Relaxed point defects in MgZn2Ge6As8 (P4332)

Each is one defect in a periodic cell, named by the atoms that it adds and removes. Nearby atoms may have rearranged, and its site needn't be the most stable one. Unless it was free, the lattice is the bulk crystal's, which may come from another functional.

One Zn vacancy (As32Ge24Mg4Zn7, net moment 2 μB), relaxed in r2SCAN:
67
Lattice="11.6633 0 0 0 11.6633 0 11.6633 11.6633 11.6633" pbc="T T T"
Zn 5.752 5.898 0.08
Ge 8.035 0.923 0.501
Ge 3.415 9.725 0.821
Ge 12.164 8.035 0.923
As 10.305 1.438 1.139
As 7.114 10.373 1.263
As 4.439 1.761 1.399
As 9.917 7.26 1.392
As 12.802 10.305 1.438
Mg 10.225 4.429 1.467
As 7.374 4.659 1.475
As 4.197 7.482 1.629
As 13.062 4.439 1.761
Ge 6.707 2.374 1.936
Ge 4.881 11.151 2.095
Ge 13.6 6.707 2.374
Zn 8.652 8.831 2.803
Zn 3.009 3.009 3.009
Ge 9.725 12.485 3.415
Ge 6.797 5.309 3.716
Ge 5.02 8.229 3.874
As 10.272 10.227 4.058
As 7.482 13.292 4.197
As 10.497 4.337 4.307
As 15.971 10.497 4.337
As 7.267 7.576 4.427
Mg 13.13 10.225 4.429
As 13.425 13.062 4.439
As 4.554 4.554 4.554
As 13.138 7.374 4.659
Ge 11.151 13.758 4.881
Ge 8.229 15.537 5.02
Ge 15.379 6.797 5.309
Zn 5.898 11.743 5.752
Zn 11.743 17.415 5.898
Ge 9.555 10.681 6.331
Ge 14.038 13.6 6.707
Ge 16.972 15.379 6.797
As 7.296 10.132 6.968
As 10.373 12.926 7.114
Mg 7.282 7.282 7.282
As 13.056 9.917 7.26
As 7.576 16.091 7.267
As 10.132 18.631 7.296
As 16.322 13.138 7.374
As 13.292 15.861 7.482
As 16.091 18.93 7.576
Ge 10.805 9.236 7.795
Ge 12.586 12.164 8.035
Ge 15.537 16.683 8.229
Zn 8.831 14.466 8.652
Zn 14.466 20.315 8.831
Ge 19.459 10.805 9.236
Ge 10.681 17.994 9.555
Ge 12.485 15.079 9.725
As 18.923 13.056 9.917
As 10.022 10.022 10.022
As 18.631 18.96 10.132
As 15.721 10.272 10.227
Mg 16.093 13.13 10.225
As 13.101 12.802 10.305
As 21.89 15.721 10.272
As 12.926 18.778 10.373
As 16.001 15.971 10.497
Ge 17.994 21.219 10.681
Ge 20.9 19.459 10.805
Ge 13.758 16.544 11.151
